Relaxed structures from a DFT study of C on Ga's site at the Ga core of the 30° Shockley partial in GaAs (F-43m)

They can include metastable forms and reference structures, such as a clean host or a free molecule. Learned potentials proposed many of the starting structures, and made any amorphous part.

The defect in the dipole's cell (As288CGa287, charge +1), relaxed in r2SCAN:
576
Lattice="21.4436 -19.6645 0.9696 20.3312 19.6645 -0.8532 0 0 16.0337" pbc="T T T"
As 12.493 9.409 -0.361
Ga 28.74 10.174 -0.264
As 17.197 6.134 -0.184
As 24.154 6.122 -0.152
Ga 19.516 6.944 -0.152
Ga 26.449 6.946 -0.221
As 19.488 9.397 -0.165
As 26.427 9.389 -0.209
Ga 14.827 10.221 -0.234
Ga 21.803 10.21 -0.159
As 14.851 12.686 -0.204
As 21.95 2.855 -0.06
Ga 17.268 3.683 -0.118
Ga 24.265 3.673 -0.079
As 21.804 12.663 -0.123
Ga 17.184 13.493 -0.133
Ga 24.114 13.477 -0.15
As 24.137 15.93 -0.074
Ga 22.04 0.403 0.049
As 17.246 15.95 -0.046
Ga 19.579 16.78 -0.019
As 12.973 -0.462 0.143
Ga 15.218 0.412 0.054
Ga 26.861 -2.861 0.232
Ga 12.991 -2.924 0.289
As 31.634 -3.583 0.39
Ga 10.733 -6.318 0.473
Ga 31.622 -6.069 0.494
As 10.761 -3.907 0.479
As 8.404 -7.047 0.609
Ga 6.102 -2.91 0.722
Ga 33.972 -2.777 0.865
As 6.139 -0.435 0.861
Ga 3.901 0.439 0.967
As 41.215 -0.421 1.101
Ga 38.926 0.416 1.162
As 4.215 2.882 1.203
As 34.131 -0.309 1.287
Ga 6.579 3.683 1.266
As 6.636 6.142 1.368
As 34.533 6.201 1.528
Ga 34.422 3.778 1.579
Ga 8.982 6.928 1.556
Ga 11.328 10.256 1.616
As 11.429 2.806 1.682
As 13.69 6.13 1.72
Ga 29.922 6.896 1.694
As 29.916 9.356 1.729
As 9.584 -0.629 1.766
Ga 13.746 3.673 1.797
Ga 27.765 3.718 1.846
As 27.61 6.151 1.781
Ga 16.017 6.949 1.804
As 15.999 9.406 1.783
As 22.959 9.391 1.841
Ga 18.324 10.217 1.837
Ga 25.267 10.203 1.803
As 25.263 12.651 1.835
As 30.044 -0.412 1.932
As 18.444 2.857 1.91
As 25.462 2.865 1.941
Ga 20.758 3.672 1.92
As 20.681 6.124 1.86
Ga 22.99 6.94 1.85
As 18.337 12.674 1.874
Ga 20.657 13.49 1.892
Ga 25.546 0.412 2.012
As 32.027 3.112 1.952
As 20.706 15.945 1.977
Ga 23.023 16.774 1.959
As 16.283 -0.418 2.114
As 23.243 -0.41 2.051
Ga 11.768 0.392 2.075
Ga 18.582 0.408 2.069
As 18.724 -16.784 2.205
Ga 21.039 -15.953 2.172
As 21.107 -13.499 2.25
As 21.055 -3.679 2.191
Ga 16.412 -2.872 2.217
Ga 23.369 -2.861 2.193
Ga 16.513 -12.662 2.31
Ga 23.429 -12.682 2.26
As 16.502 -10.218 2.334
As 23.452 -10.225 2.289
Ga 18.815 -9.4 2.292
Ga 25.777 -9.412 2.332
As 25.771 -6.953 2.305
As 18.794 -6.95 2.274
Ga 21.108 -6.132 2.258
As 14.119 -3.713 2.308
As 28.054 -3.673 2.282
Ga 30.372 -2.828 2.321
Ga 14.157 -6.168 2.353
Ga 28.095 -6.133 2.378
Ga 9.559 -3.018 2.409
Ga 32.132 0.68 2.395
As 30.449 -10.258 2.483
Ga 11.877 -9.459 2.469
As 11.863 -7.017 2.499
As 32.792 -6.929 2.534
Ga 7.239 -6.216 2.616
As 7.254 -3.77 2.671
Ga 7.493 0.408 2.747
Ga 35.129 -6.131 2.754
As 35.177 -3.662 2.842
Ga 37.54 -2.882 2.936
As 2.827 -0.425 2.976
Ga 0.542 0.422 3.037
As 37.776 -0.428 3.148
Ga 35.498 0.382 3.247
As 7.794 2.823 3.259
As 35.629 2.867 3.459
Ga 10.17 3.584 3.608
As 10.164 6.07 3.593
Ga 33.363 6.896 3.561
As 12.494 9.407 3.648
C 31.075 3.842 3.695
As 31.055 5.905 3.681
Ga 12.492 6.931 3.698
Ga 28.742 10.202 3.718
As 14.932 2.853 3.845
As 29.146 3.004 3.808
As 17.19 6.127 3.824
Ga 26.455 6.956 3.797
As 19.488 9.397 3.843
As 26.431 9.401 3.796
Ga 14.823 10.228 3.773
Ga 21.803 10.213 3.849
As 14.842 12.695 3.801
As 21.937 2.854 3.932
Ga 17.259 3.673 3.893
Ga 24.239 3.674 3.907
As 24.157 6.126 3.852
Ga 19.511 6.942 3.856
As 21.815 12.669 3.884
Ga 17.176 13.495 3.88
Ga 24.129 13.487 3.857
As 24.18 15.945 3.93
Ga 22.07 0.404 4.041
Ga 29.017 0.428 3.98
As 17.228 15.951 3.974
Ga 19.557 16.778 3.995
As 19.774 -0.419 4.063
As 26.698 -0.351 4.056
Ga 15.061 0.408 4.087
As 22.175 -16.781 4.174
Ga 24.508 -15.954 4.184
Ga 17.592 -15.948 4.226
As 17.578 -3.701 4.217
As 24.562 -3.659 4.219
Ga 19.881 -2.872 4.184
As 12.736 -0.441 4.198
As 17.648 -13.493 4.298
As 24.583 -13.498 4.268
Ga 19.961 -12.672 4.263
Ga 26.917 -12.686 4.332
As 19.974 -10.216 4.291
Ga 22.292 -9.398 4.289
As 15.316 -6.995 4.34
As 22.281 -6.94 4.27
Ga 17.624 -6.156 4.279
Ga 24.605 -6.122 4.294
Ga 12.943 -2.89 4.299
Ga 26.887 -2.822 4.253
As 13.012 -10.315 4.438
As 26.952 -10.223 4.35
Ga 15.326 -9.453 4.351
As 29.3 -6.931 4.408
As 31.656 -3.577 4.399
Ga 29.286 -9.407 4.46
Ga 10.674 -6.152 4.487
Ga 31.629 -6.066 4.501
As 10.64 -3.673 4.5
As 8.391 -7.014 4.604
Ga 6.171 -2.911 4.723
As 6.413 -0.446 4.818
Ga 34.022 -2.814 4.854
Ga 4.087 0.413 4.939
Ga 32.223 0.689 4.85
As 41.142 -0.421 5.129
Ga 38.855 0.42 5.204
As 4.243 2.87 5.203
As 34.348 -0.38 5.279
Ga 6.594 3.673 5.261
As 32.075 3.116 5.362
Ga 34.456 3.786 5.415
As 6.646 6.135 5.365
As 34.547 6.208 5.553
Ga 8.987 6.928 5.557
Ga 11.328 10.256 5.624
As 11.387 2.782 5.714
As 13.677 6.113 5.733
Ga 29.913 6.903 5.691
As 29.912 9.36 5.677
Ga 13.726 3.649 5.814
Ga 27.758 3.716 5.807
As 27.604 6.149 5.8
Ga 16.008 6.94 5.811
As 15.994 9.4 5.787
As 22.957 9.389 5.849
Ga 18.322 10.212 5.843
Ga 25.265 10.198 5.813
As 25.257 12.645 5.849
As 18.449 2.858 5.914
As 25.448 2.865 5.886
Ga 20.761 3.673 5.923
As 20.682 6.125 5.866
Ga 22.991 6.939 5.855
As 18.339 12.669 5.877
Ga 20.659 13.489 5.896
As 30.268 -0.335 5.979
Ga 18.599 0.408 6.039
Ga 25.504 0.414 6.042
As 20.713 15.946 5.975
Ga 23.03 16.78 5.952
As 16.308 -0.424 6.059
As 23.213 -0.412 6.07
As 18.702 -16.782 6.223
Ga 21.025 -15.951 6.19
As 21.051 -3.68 6.203
Ga 16.414 -2.877 6.208
Ga 23.364 -2.864 6.202
As 21.101 -13.496 6.261
Ga 16.521 -12.654 6.317
Ga 23.424 -12.674 6.271
As 16.505 -10.212 6.348
As 23.453 -10.217 6.297
Ga 18.817 -9.397 6.299
Ga 25.781 -9.403 6.342
As 18.793 -6.948 6.287
As 25.782 -6.941 6.314
Ga 14.162 -6.172 6.343
Ga 21.107 -6.133 6.267
As 14.122 -3.719 6.283
As 28.088 -3.646 6.291
Ga 30.414 -2.783 6.329
Ga 11.627 0.38 6.271
Ga 11.876 -9.464 6.437
As 11.867 -7.023 6.432
Ga 28.111 -6.115 6.383
As 30.451 -10.259 6.489
As 32.789 -6.93 6.545
Ga 7.232 -6.228 6.632
Ga 9.525 -3.016 6.625
As 7.228 -3.787 6.715
Ga 35.125 -6.134 6.771
As 35.167 -3.669 6.872
As 2.864 -0.417 6.915
Ga 7.349 0.428 6.949
Ga 37.519 -2.87 6.958
Ga 0.573 0.422 6.993
As 37.689 -0.408 7.202
As 9.517 -0.622 7.254
Ga 35.394 0.452 7.344
As 7.755 2.848 7.289
As 35.508 2.912 7.443
Ga 10.148 3.601 7.631
Ga 31.05 3.767 7.607
As 10.154 6.08 7.605
Ga 33.38 7.006 7.576
As 31.075 6.197 7.692
Ga 12.489 6.933 7.707
As 12.493 9.408 7.655
Ga 28.739 10.175 7.707
As 28.81 2.886 7.841
As 17.196 6.136 7.831
Ga 26.448 6.943 7.821
As 26.428 9.387 7.803
Ga 14.827 10.221 7.781
As 14.85 12.685 7.806
Ga 28.997 0.441 7.93
As 14.954 2.851 7.85
As 21.945 2.856 7.931
Ga 17.267 3.684 7.896
Ga 24.258 3.674 7.897
As 24.151 6.123 7.86
Ga 19.515 6.945 7.863
As 19.486 9.398 7.852
Ga 21.802 10.21 7.858
As 21.803 12.664 7.894
Ga 17.183 13.492 7.883
Ga 24.113 13.477 7.866
As 24.135 15.931 7.942
As 26.703 -0.409 8.034
As 17.245 15.949 7.97
Ga 19.576 16.781 7.998
As 19.735 -0.411 8.078
Ga 15.218 0.412 8.068
Ga 22.038 0.404 8.056
As 22.181 -16.783 8.174
Ga 17.519 -15.954 8.223
Ga 24.514 -15.957 8.183
As 17.568 -3.682 8.226
As 24.546 -3.683 8.225
Ga 19.874 -2.863 8.192
As 12.973 -0.462 8.157
As 17.631 -13.5 8.311
As 24.585 -13.501 8.268
Ga 19.948 -12.681 8.274
Ga 26.921 -12.697 8.333
As 19.967 -10.225 8.299
Ga 22.285 -9.408 8.298
As 22.274 -6.953 8.277
Ga 17.625 -6.135 8.289
Ga 24.595 -6.139 8.301
Ga 12.991 -2.924 8.302
Ga 26.865 -2.859 8.256
As 13.032 -10.216 8.448
As 26.951 -10.232 8.356
Ga 15.343 -9.406 8.363
As 15.317 -6.957 8.351
As 29.295 -6.936 8.417
As 31.647 -3.588 8.417
Ga 29.283 -9.413 8.466
Ga 10.733 -6.318 8.482
Ga 31.623 -6.072 8.513
As 10.761 -3.908 8.49
As 8.404 -7.046 8.598
Ga 6.101 -2.91 8.737
Ga 33.999 -2.808 8.882
As 6.137 -0.434 8.877
Ga 3.898 0.438 8.984
As 41.21 -0.419 9.116
Ga 38.919 0.416 9.178
As 4.21 2.881 9.222
As 34.155 -0.366 9.305
Ga 6.576 3.682 9.285
As 6.634 6.14 9.386
Ga 34.467 3.753 9.521
As 32.172 2.994 9.638
As 34.526 6.192 9.557
Ga 8.98 6.926 9.573
Ga 11.326 10.251 9.634
As 11.431 2.805 9.7
As 13.69 6.13 9.737
Ga 29.903 6.998 9.705
As 29.897 9.431 9.713
As 9.584 -0.63 9.78
Ga 13.749 3.673 9.814
As 27.619 6.138 9.809
Ga 16.017 6.949 9.821
As 15.998 9.408 9.8
Ga 25.271 10.203 9.819
As 25.265 12.651 9.849
As 18.448 2.86 9.921
As 25.386 2.855 9.924
Ga 20.763 3.673 9.927
Ga 27.673 3.686 9.869
As 20.681 6.125 9.875
Ga 22.99 6.937 9.867
As 22.963 9.389 9.856
Ga 18.324 10.217 9.854
As 18.336 12.674 9.891
Ga 20.657 13.49 9.91
As 30.046 -0.413 9.978
Ga 25.519 0.401 10.025
As 20.704 15.946 9.995
Ga 23.022 16.775 9.976
As 16.285 -0.414 10.128
As 23.222 -0.42 10.062
Ga 11.768 0.391 10.091
Ga 18.583 0.411 10.082
As 18.682 -16.783 10.209
Ga 21.009 -15.957 10.184
As 21.047 -3.684 10.205
Ga 16.415 -2.866 10.232
Ga 23.358 -2.871 10.207
As 21.098 -13.503 10.267
Ga 16.498 -12.663 10.33
Ga 23.422 -12.687 10.277
As 23.447 -10.23 10.305
Ga 18.814 -9.402 10.307
Ga 25.773 -9.418 10.348
As 18.792 -6.951 10.29
As 25.767 -6.96 10.322
Ga 21.105 -6.137 10.273
As 14.122 -3.704 10.323
As 28.052 -3.682 10.302
Ga 30.372 -2.829 10.34
As 16.504 -10.216 10.352
Ga 14.16 -6.156 10.368
Ga 28.092 -6.14 10.394
Ga 9.56 -3.02 10.422
Ga 32.167 0.668 10.391
As 30.448 -10.261 10.5
Ga 11.88 -9.439 10.485
As 11.866 -6.999 10.512
As 32.792 -6.936 10.552
Ga 7.242 -6.223 10.621
As 7.257 -3.775 10.681
Ga 35.132 -6.149 10.774
Ga 7.493 0.405 10.764
As 35.187 -3.691 10.863
Ga 37.542 -2.888 10.956
As 2.822 -0.425 10.993
Ga 0.536 0.421 11.054
As 37.781 -0.434 11.167
Ga 35.5 0.366 11.267
As 7.794 2.82 11.276
As 35.59 2.857 11.48
Ga 10.17 3.582 11.625
As 10.163 6.069 11.61
Ga 33.38 6.995 11.578
Ga 31.074 3.831 11.711
As 31.057 6.247 11.697
Ga 12.492 6.929 11.715
As 12.493 9.405 11.666
Ga 28.736 10.224 11.736
As 17.192 6.128 11.842
Ga 26.458 6.954 11.815
As 26.432 9.401 11.813
Ga 14.824 10.225 11.794
As 14.842 12.69 11.826
As 14.939 2.855 11.862
As 21.923 2.853 11.949
As 28.837 2.851 11.85
Ga 17.269 3.674 11.911
Ga 24.22 3.674 11.923
As 24.158 6.126 11.869
Ga 19.513 6.94 11.874
As 19.491 9.396 11.86
Ga 21.808 10.211 11.866
As 21.817 12.668 11.9
Ga 17.175 13.492 11.9
Ga 24.132 13.486 11.873
As 24.181 15.944 11.946
Ga 28.905 0.37 11.994
As 17.227 15.949 11.995
Ga 19.556 16.778 12.014
As 19.771 -0.416 12.079
As 26.623 -0.428 12.071
Ga 15.065 0.411 12.104
Ga 22.064 0.403 12.057
As 22.152 -16.781 12.187
Ga 17.555 -15.962 12.249
Ga 24.493 -15.957 12.2
As 17.582 -3.688 12.233
As 24.53 -3.695 12.235
Ga 19.883 -2.868 12.201
As 12.739 -0.436 12.215
As 17.634 -13.504 12.315
As 24.577 -13.502 12.285
Ga 19.946 -12.682 12.28
Ga 26.912 -12.69 12.348
As 19.965 -10.226 12.308
Ga 22.282 -9.412 12.306
As 22.266 -6.958 12.287
Ga 17.636 -6.139 12.296
Ga 24.586 -6.149 12.311
Ga 12.945 -2.885 12.316
Ga 26.845 -2.873 12.268
As 26.947 -10.228 12.367
Ga 15.353 -9.407 12.368
As 15.331 -6.961 12.357
As 29.296 -6.938 12.425
As 31.657 -3.587 12.416
As 13.053 -10.238 12.455
Ga 29.282 -9.412 12.476
Ga 10.675 -6.143 12.504
Ga 31.626 -6.072 12.517
As 10.641 -3.665 12.517
As 8.389 -6.998 12.621
Ga 6.175 -2.92 12.739
As 6.414 -0.452 12.835
Ga 34.034 -2.845 12.872
Ga 32.25 0.668 12.883
Ga 4.087 0.41 12.955
As 41.14 -0.421 13.149
Ga 38.852 0.419 13.224
As 4.24 2.868 13.214
As 34.365 -0.429 13.293
Ga 6.592 3.672 13.275
As 6.645 6.134 13.381
Ga 34.491 3.757 13.511
As 34.535 6.196 13.559
Ga 8.985 6.927 13.574
Ga 11.327 10.255 13.641
As 11.389 2.782 13.731
As 32.212 2.978 13.714
Ga 29.897 7.004 13.712
As 29.895 9.436 13.73
Ga 13.729 3.649 13.831
Ga 27.666 3.689 13.827
As 13.678 6.113 13.75
As 27.615 6.14 13.809
Ga 16.01 6.938 13.83
As 15.996 9.398 13.807
Ga 25.269 10.2 13.829
As 18.456 2.86 13.937
As 25.38 2.854 13.933
As 20.684 6.124 13.886
Ga 22.993 6.935 13.874
As 22.962 9.387 13.868
Ga 18.323 10.21 13.861
As 25.258 12.646 13.867
As 18.341 12.667 13.895
Ga 20.661 13.488 13.912
As 30.241 -0.354 13.957
Ga 20.771 3.673 13.952
As 20.715 15.944 13.991
Ga 23.032 16.779 13.969
As 16.31 -0.419 14.078
As 23.194 -0.424 14.09
Ga 18.603 0.41 14.06
Ga 25.481 0.4 14.059
Ga 21.006 -15.955 14.21
As 21.042 -3.686 14.221
Ga 16.417 -2.871 14.227
Ga 23.353 -2.874 14.219
As 18.678 -16.782 14.251
As 21.095 -13.5 14.277
Ga 16.504 -12.66 14.333
Ga 23.418 -12.679 14.288
As 23.448 -10.223 14.314
Ga 18.815 -9.401 14.318
As 18.79 -6.95 14.304
As 25.775 -6.951 14.33
Ga 21.102 -6.139 14.286
As 14.124 -3.709 14.302
As 28.072 -3.663 14.302
Ga 30.394 -2.788 14.331
Ga 11.629 0.38 14.289
As 16.506 -10.214 14.363
Ga 25.776 -9.41 14.359
Ga 14.166 -6.16 14.362
Ga 28.103 -6.126 14.4
As 30.449 -10.261 14.506
Ga 11.88 -9.443 14.456
As 11.869 -7.004 14.454
As 32.788 -6.932 14.562
Ga 9.526 -3.018 14.644
Ga 7.236 -6.236 14.661
As 7.231 -3.792 14.738
Ga 35.124 -6.137 14.797
As 35.162 -3.672 14.906
As 2.865 -0.418 14.932
Ga 37.515 -2.871 14.978
Ga 0.575 0.421 15.01
Ga 7.35 0.426 14.964
As 37.688 -0.408 15.225
As 9.518 -0.623 15.273
Ga 35.395 0.46 15.348
As 7.755 2.847 15.303
As 35.529 2.915 15.539
Ga 10.148 3.601 15.646
As 10.154 6.081 15.621
Ga 33.379 7.005 15.576
As 31.074 6.196 15.685
Ga 12.488 6.933 15.724
As 28.807 2.881 15.838
Ga 31.051 3.767 15.774
Ga 28.991 0.435 15.912
As 14.954 2.851 15.869
As 26.698 -0.412 16.043
As 19.737 -0.412 16.101
As 22.184 -16.783 16.186
Ga 24.517 -15.958 16.197
As 17.568 -3.683 16.246
As 24.543 -3.684 16.241
Ga 19.874 -2.863 16.213
Ga 17.534 -15.953 16.286
As 17.635 -13.498 16.325
As 24.586 -13.502 16.284
Ga 19.95 -12.68 16.291
Ga 26.922 -12.697 16.35
As 19.968 -10.225 16.318
Ga 22.286 -9.408 16.316
As 22.273 -6.953 16.296
Ga 17.625 -6.136 16.306
Ga 24.594 -6.14 16.318
As 26.951 -10.232 16.374
Ga 15.343 -9.407 16.375
As 15.317 -6.958 16.369
As 29.293 -6.935 16.435
As 13.032 -10.217 16.462
Ga 29.284 -9.412 16.483
